Relaxed structures from a DFT study of C2H4 adsorbed on Ni-terminated δ-Ni2Si(100) (axes b < a < c)

They can include metastable forms and reference structures, such as a clean host or a free molecule. Learned potentials proposed many of the starting structures, and made any amorphous part.

A slab (C2H4Ni48Si24), relaxed in rev-vdW-DF2 with the first 32 atoms held:
78
Lattice="10.2355 0 0 -0.551 10.2207 0 0 0 22.5" pbc="T T F"
Ni 0.311 1.679 6
Ni 7.85 4.234 6
Ni 5.154 6.789 6
Ni 2.457 9.344 6
Ni 4.737 0.949 6.646
Ni 2.041 3.504 6.646
Ni 9.58 6.059 6.646
Ni 6.883 8.614 6.646
Si 9.008 0.055 6.872
Si 6.311 2.61 6.872
Si 3.615 5.165 6.872
Si 0.918 7.72 6.872
Si 2.542 1.332 7.232
Si -0.155 3.887 7.232
Si 7.384 6.443 7.232
Si 4.687 8.998 7.232
Ni 8.507 2.226 7.459
Ni 5.81 4.782 7.459
Ni 3.114 7.337 7.459
Ni 0.417 9.892 7.459
Ni 6.777 0.401 8.104
Ni 4.081 2.956 8.104
Ni 1.384 5.511 8.104
Ni 8.923 8.067 8.104
Ni 0.762 2.154 8.508
Ni 8.3 4.709 8.508
Ni 5.604 7.264 8.508
Ni 2.907 9.819 8.508
Ni 9.268 0.329 9.154
Ni 6.571 2.884 9.154
Ni 3.874 5.439 9.154
Ni 1.178 7.994 9.154
Si 4.994 1.225 9.343
Si 2.303 3.775 9.343
Si 9.843 6.329 9.322
Si 7.138 8.892 9.322
Si 8.733 2.467 9.787
Si 6.035 5.019 9.791
Si 3.341 7.575 9.787
Si 0.635 10.122 9.799
Ni 2.773 1.576 9.925
Ni 0.082 4.131 9.922
Ni 7.618 6.69 9.899
Ni 4.918 9.247 9.922
Ni 7.186 0.851 10.531
Ni 4.501 3.4 10.541
Ni 1.811 5.944 10.531
Ni 9.323 8.489 10.594
Ni 0.346 1.716 11.043
Ni 2.493 9.381 11.043
Ni 7.888 4.272 11.051
Ni 5.189 6.829 11.051
Ni 9.553 6.039 11.544
Ni 6.864 8.587 11.544
Ni 4.712 0.926 11.573
Ni 2.02 3.477 11.573
Ni 8.477 2.194 12.221
Si -0.176 3.871 12.249
Ni 5.788 4.759 12.224
Si 7.378 6.437 12.214
Ni 3.083 7.305 12.22
Si 0.844 7.647 12.209
Si 4.672 8.976 12.249
Ni 0.392 9.866 12.228
Si 8.388 10.198 12.209
Si 2.523 1.312 12.257
Si 6.238 2.54 12.283
Si 3.549 5.088 12.283
Ni 6.742 0.356 12.876
Ni 4.04 2.913 12.903
Ni 1.341 5.474 12.876
Ni 8.897 8.04 13.024
C 8.317 7.45 14.927
C 9.3 8.435 15.01
H 8.574 6.398 15.07
H 7.264 7.705 15.069
H 0.103 8.167 15.214
H 9.033 9.473 15.217

A slab (C2H4Ni48Si24), relaxed in rev-vdW-DF2 with the first 32 atoms held:
78
Lattice="10.2355 0 0 -0.551 10.2207 0 0 0 22.5" pbc="T T F"
Ni 0.311 1.679 6
Ni 7.85 4.234 6
Ni 5.154 6.789 6
Ni 2.457 9.344 6
Ni 4.737 0.949 6.646
Ni 2.041 3.504 6.646
Ni 9.58 6.059 6.646
Ni 6.883 8.614 6.646
Si 9.008 0.055 6.872
Si 6.311 2.61 6.872
Si 3.615 5.165 6.872
Si 0.918 7.72 6.872
Si 2.542 1.332 7.232
Si -0.155 3.887 7.232
Si 7.384 6.443 7.232
Si 4.687 8.998 7.232
Ni 8.507 2.226 7.459
Ni 5.81 4.782 7.459
Ni 3.114 7.337 7.459
Ni 0.417 9.892 7.459
Ni 6.777 0.401 8.104
Ni 4.081 2.956 8.104
Ni 1.384 5.511 8.104
Ni 8.923 8.067 8.104
Ni 0.762 2.154 8.508
Ni 8.3 4.709 8.508
Ni 5.604 7.264 8.508
Ni 2.907 9.819 8.508
Ni 9.268 0.329 9.154
Ni 6.571 2.884 9.154
Ni 3.874 5.439 9.154
Ni 1.178 7.994 9.154
Si 4.994 1.225 9.343
Si 2.302 3.775 9.343
Si 9.844 6.329 9.323
Si 7.138 8.892 9.322
Si 8.733 2.467 9.787
Si 6.035 5.019 9.791
Si 3.341 7.575 9.787
Si 0.635 10.122 9.799
Ni 2.773 1.576 9.925
Ni 0.082 4.131 9.922
Ni 7.618 6.69 9.899
Ni 4.918 9.247 9.922
Ni 7.186 0.851 10.531
Ni 4.501 3.399 10.541
Ni 1.811 5.944 10.531
Ni 9.323 8.489 10.594
Ni 0.346 1.716 11.043
Ni 2.493 9.381 11.043
Ni 7.888 4.272 11.051
Ni 5.189 6.829 11.051
Ni 9.553 6.039 11.545
Ni 6.864 8.587 11.544
Ni 4.711 0.926 11.573
Ni 2.019 3.477 11.573
Ni 8.476 2.194 12.22
Si -0.176 3.871 12.249
Ni 5.788 4.759 12.224
Si 7.378 6.437 12.214
Ni 3.082 7.305 12.22
Si 0.844 7.647 12.21
Si 4.672 8.976 12.249
Ni 0.392 9.865 12.229
Si 8.388 10.198 12.208
Si 2.523 1.312 12.257
Si 6.238 2.54 12.282
Si 3.549 5.088 12.282
Ni 6.742 0.356 12.876
Ni 4.04 2.914 12.902
Ni 1.34 5.474 12.876
Ni 8.896 8.04 13.025
C 8.323 7.443 14.927
C 9.278 8.456 15.01
H 8.61 6.399 15.072
H 7.264 7.668 15.066
H 0.087 8.219 15.219
H 8.979 9.486 15.213

A slab (C2H4Ni48Si24), relaxed in rev-vdW-DF2 with the first 32 atoms held:
78
Lattice="10.2355 0 0 -0.551 10.2207 0 0 0 22.5" pbc="T T F"
Ni 0.311 1.679 6
Ni 7.85 4.234 6
Ni 5.154 6.789 6
Ni 2.457 9.344 6
Ni 4.737 0.949 6.646
Ni 2.041 3.504 6.646
Ni 9.58 6.059 6.646
Ni 6.883 8.614 6.646
Si 9.008 0.055 6.872
Si 6.311 2.61 6.872
Si 3.615 5.165 6.872
Si 0.918 7.72 6.872
Si 2.542 1.332 7.232
Si -0.155 3.887 7.232
Si 7.384 6.443 7.232
Si 4.687 8.998 7.232
Ni 8.507 2.226 7.459
Ni 5.81 4.782 7.459
Ni 3.114 7.337 7.459
Ni 0.417 9.892 7.459
Ni 6.777 0.401 8.104
Ni 4.081 2.956 8.104
Ni 1.384 5.511 8.104
Ni 8.923 8.067 8.104
Ni 0.762 2.154 8.508
Ni 8.3 4.709 8.508
Ni 5.604 7.264 8.508
Ni 2.907 9.819 8.508
Ni 9.268 0.329 9.154
Ni 6.571 2.884 9.154
Ni 3.874 5.439 9.154
Ni 1.178 7.994 9.154
Si 4.999 1.22 9.343
Si 2.305 3.774 9.323
Si 9.835 6.337 9.322
Si 7.139 8.89 9.343
Si 8.731 2.463 9.791
Si 6.038 5.02 9.787
Si 3.332 7.567 9.799
Si 0.643 10.132 9.787
Ni 2.779 1.575 9.922
Ni 0.079 4.135 9.899
Ni 7.614 6.692 9.922
Ni 4.918 9.242 9.925
Ni 7.197 0.844 10.541
Ni 4.508 3.389 10.531
Ni 9.332 8.517 10.531
Ni 1.784 5.934 10.594
Ni 5.189 6.826 11.043
Ni 2.491 9.382 11.043
Ni 0.349 1.716 11.051
Ni 7.885 4.273 11.051
Ni 2.014 3.484 11.544
Ni 9.56 6.032 11.544
Ni 4.716 0.922 11.573
Ni 6.857 8.591 11.573
Si 2.52 1.315 12.249
Ni 8.485 2.203 12.224
Si -0.161 3.881 12.214
Ni 5.779 4.749 12.221
Si 3.54 5.092 12.21
Si 7.368 6.42 12.249
Ni 3.088 7.31 12.229
Si 0.849 7.642 12.209
Ni 0.386 9.859 12.221
Si 6.245 2.533 12.283
Si 4.668 8.978 12.257
Si 8.383 10.205 12.282
Ni 6.736 0.358 12.902
Ni 4.037 2.918 12.876
Ni 8.887 8.021 12.876
Ni 1.358 5.483 13.025
C 0.803 4.867 14.927
C 1.726 5.909 15.011
H 1.122 3.832 15.067
H -0.262 5.06 15.07
H 2.778 5.705 15.218
H 1.395 6.929 15.216

A slab (C2H4Ni48Si24), relaxed in rev-vdW-DF2 with the first 32 atoms held:
78
Lattice="10.2355 0 0 -0.551 10.2207 0 0 0 22.5" pbc="T T F"
Ni 0.311 1.679 6
Ni 7.85 4.234 6
Ni 5.154 6.789 6
Ni 2.457 9.344 6
Ni 4.737 0.949 6.646
Ni 2.041 3.504 6.646
Ni 9.58 6.059 6.646
Ni 6.883 8.614 6.646
Si 9.008 0.055 6.872
Si 6.311 2.61 6.872
Si 3.615 5.165 6.872
Si 0.918 7.72 6.872
Si 2.542 1.332 7.232
Si -0.155 3.887 7.232
Si 7.384 6.443 7.232
Si 4.687 8.998 7.232
Ni 8.507 2.226 7.459
Ni 5.81 4.782 7.459
Ni 3.114 7.337 7.459
Ni 0.417 9.892 7.459
Ni 6.777 0.401 8.104
Ni 4.081 2.956 8.104
Ni 1.384 5.511 8.104
Ni 8.923 8.067 8.104
Ni 0.762 2.154 8.508
Ni 8.3 4.709 8.508
Ni 5.604 7.264 8.508
Ni 2.907 9.819 8.508
Ni 9.268 0.329 9.154
Ni 6.571 2.884 9.154
Ni 3.874 5.439 9.154
Ni 1.178 7.994 9.154
Si 9.84 6.328 9.326
Si 7.138 8.889 9.336
Si 4.992 1.228 9.357
Si 2.306 3.773 9.363
Si 0.668 10.158 9.709
Si 8.742 2.469 9.79
Si 6.044 5.026 9.79
Si 3.342 7.584 9.791
Ni 0.08 4.129 9.936
Ni 7.635 6.705 9.919
Ni 4.915 9.245 9.936
Ni 2.779 1.582 9.951
Ni 7.168 0.862 10.522
Ni 4.502 3.403 10.537
Ni 1.823 5.923 10.523
Ni 9.425 8.595 10.607
Ni 7.891 4.285 11.044
Ni 5.205 6.83 11.038
Ni 0.35 1.595 11.073
Ni 2.361 9.377 11.079
Ni 4.695 0.89 11.586
Ni 1.983 3.454 11.596
Ni 9.553 6.053 11.554
Ni 6.875 8.574 11.568
Si 0.867 7.674 12.102
Si 8.401 10.217 12.085
Ni 8.473 2.207 12.199
Ni 5.783 4.752 12.219
Ni 3.098 7.294 12.19
Si 2.509 1.283 12.286
Si 6.229 2.526 12.275
Si -0.19 3.877 12.27
Si 3.535 5.071 12.285
Si 7.386 6.432 12.261
Si 4.673 8.962 12.271
Ni 0.384 9.886 12.704
Ni 6.76 0.345 12.866
Ni 4.035 2.9 12.884
Ni 1.329 5.497 12.872
Ni 8.918 8.046 12.974
C -0.428 9.341 14.576
C 0.869 9.913 14.669
H 9.702 8.252 14.808
H 1.747 9.272 14.788
H 8.962 9.956 14.896
H 1.521 0.702 15.072
